Relaxed point defects in Fe2Co13 (P-1)

Each is one defect in a periodic cell, named by the atoms that it adds and removes. Nearby atoms may have rearranged, and its site needn't be the most stable one. Unless it was free, the lattice is the bulk crystal's, which may come from another functional.

One Co vacancy (Co64Fe10, net moment 144.7 μB), relaxed in r2SCAN:
74
Lattice="6.4116 1.9615 -6.9096 5.7559 3.5688 6.9246 2.9315 -7.4758 6.9122" pbc="T T T"
Co 5.679 1.293 -4.642
Fe 7.742 2.224 -3.643
Fe 7.146 -0.213 -3.215
Co 5.054 0.706 -2.28
Co 8.645 -1.676 -1.816
Co 7.169 1.51 -1.339
Co 6.467 -0.844 -0.899
Co 9.325 2.346 -0.441
Co 4.303 0.009 0.004
Co 8.606 0.007 0.006
Co 3.59 -2.34 0.457
Co 7.885 -2.332 0.45
Co 7.155 3.18 0.461
Co 11.455 3.185 0.473
Co 7.183 -4.67 0.901
Co 6.447 0.845 0.914
Co 2.129 0.851 0.916
Co 10.748 0.851 0.912
Co 1.438 -1.491 1.362
Co 5.729 -1.494 1.352
Co 10.038 -1.504 1.368
Co 9.293 4.025 1.361
Co 5.009 -3.849 1.82
Co 9.3 -3.837 1.798
Co 4.273 1.688 1.808
Co 8.572 1.684 1.829
Co 7.881 -0.662 2.295
Co 12.179 -0.654 2.288
Co 3.551 -0.643 2.29
Co 2.887 -2.984 2.742
Co 7.17 -2.974 2.733
Co 11.475 -2.983 2.744
Co 6.446 2.545 2.747
Co 10.744 2.539 2.754
Fe 6.559 -5.277 3.246
Fe 5.751 0.228 3.222
Fe 10.047 0.203 3.234
Fe 9.311 -2.291 3.722
Fe 5.05 -2.161 3.7
Fe 8.618 3.379 3.711
Co 4.379 -4.491 4.169
Co 3.593 1.028 4.168
Co 12.218 1.031 4.183
Co 7.917 1.051 4.184
Co 2.914 -1.291 4.629
Co 7.23 -1.294 4.643
Co 11.51 -1.303 4.636
Co 6.564 -3.629 5.094
Co 10.833 -3.629 5.124
Co 5.78 1.892 5.105
Co 10.092 1.913 5.106
Co 5.812 -5.962 5.575
Co 5.059 -0.452 5.568
Co 9.36 -0.452 5.558
Co 13.655 -0.452 5.575
Co 4.362 -2.806 6.015
Co 8.662 -2.796 6.031
Co 12.952 -2.8 6.027
Co 7.916 2.731 6.028
Co 3.646 -5.131 6.449
Co 7.957 -5.119 6.448
Co 7.206 0.4 6.463
Co 11.504 0.394 6.464
Co 6.496 -1.949 6.921
Co 10.797 -1.942 6.926
Co 5.754 3.565 6.913
Co 5.786 -4.293 7.376
Co 8.64 -1.1 7.814
Co 7.933 -3.447 8.28
Co 6.471 -0.277 8.735
Co 10.075 -2.608 9.201
Fe 7.952 -1.733 10.139
Fe 7.236 -4.127 10.612
Co 9.422 -3.243 11.557
